Relaxed point defects in BaCa4S5 (I4/mmm)

Each is one defect in a periodic cell, named by the atoms that it adds and removes. Nearby atoms may have rearranged, and its site needn't be the most stable one. Unless it was free, the lattice is the bulk crystal's, which may come from another functional.

One S vacancy (Ba9Ca36S44), relaxed in r2SCAN:
89
Lattice="12.5278 0 0 0 12.5278 0 -18.7916 -18.7916 14.5993" pbc="T T T"
Ba 0 0 0
Ba 4.176 0 0
Ba 8.352 0 0
S 6.264 2.097 0
S 2.158 2.158 0
S 10.37 2.158 0
Ba 0 4.176 0
Ba 4.32 4.32 0
Ba 8.208 4.32 0
S 2.097 6.264 0
S 10.43 6.264 0
Ba 4.32 8.208 0
Ba 8.208 8.208 0
Ba 0 8.352 0
S 2.158 10.37 0
S 6.264 10.43 0
S 10.37 10.37 0
Ca -2.107 -2.107 3.042
Ca 2.107 -2.107 3.042
Ca -2.107 2.107 3.042
Ca 2.107 2.107 3.042
Ca 6.264 -2.088 3.071
S 0 0 3.079
S 4.182 0 3.11
S 8.346 0 3.11
Ca 6.264 2.088 3.071
S 0 4.182 3.11
S 4.18 4.18 3.12
S 8.348 4.18 3.12
Ca -2.088 6.264 3.071
Ca 2.088 6.264 3.071
S 0 8.346 3.11
S 4.18 8.348 3.12
S 8.348 8.348 3.12
Ca 6.264 6.264 3.227
S -2.09 -6.264 5.885
S 2.09 -6.264 5.885
Ca -4.168 -4.168 5.919
Ca 0 -4.175 5.899
Ca 4.168 -4.168 5.919
S -6.264 -2.09 5.885
S -2.09 -2.09 5.866
S 2.09 -2.09 5.866
Ca -4.175 0 5.899
Ca 0 0 5.859
Ca 4.175 0 5.899
S -6.264 2.09 5.885
S -2.09 2.09 5.866
S 2.09 2.09 5.866
Ca -4.168 4.168 5.919
Ca 0 4.175 5.899
Ca 4.168 4.168 5.919
S -6.264 -6.264 5.956
S 0 0 8.643
Ca -10.432 -10.432 8.68
Ca -6.264 -10.439 8.7
Ca -2.096 -10.432 8.68
S -8.354 -8.354 8.733
S -4.174 -8.354 8.733
S 0 -8.354 8.714
Ca -10.439 -6.264 8.7
Ca -6.264 -6.264 8.741
Ca -2.089 -6.264 8.7
S -8.354 -4.174 8.733
S -4.174 -4.174 8.733
S 0 -4.174 8.714
Ca -10.432 -2.096 8.68
Ca -6.264 -2.089 8.7
Ca -2.096 -2.096 8.68
S -8.354 0 8.714
S -4.174 0 8.714
Ca -12.528 -12.528 11.372
S -14.612 -14.612 11.479
S -10.444 -14.612 11.479
S -6.264 -14.61 11.49
Ca -8.352 -12.528 11.528
Ca -4.176 -12.528 11.528
S -14.612 -10.444 11.479
S -10.444 -10.444 11.479
S -6.264 -10.445 11.49
Ca -12.528 -8.352 11.528
S -14.61 -6.264 11.49
S -10.445 -6.264 11.49
S -6.264 -6.264 11.52
Ca -12.528 -4.176 11.528
Ca -8.371 -8.371 11.557
Ca -4.156 -8.371 11.557
Ca -8.371 -4.156 11.557
Ca -4.156 -4.156 11.557
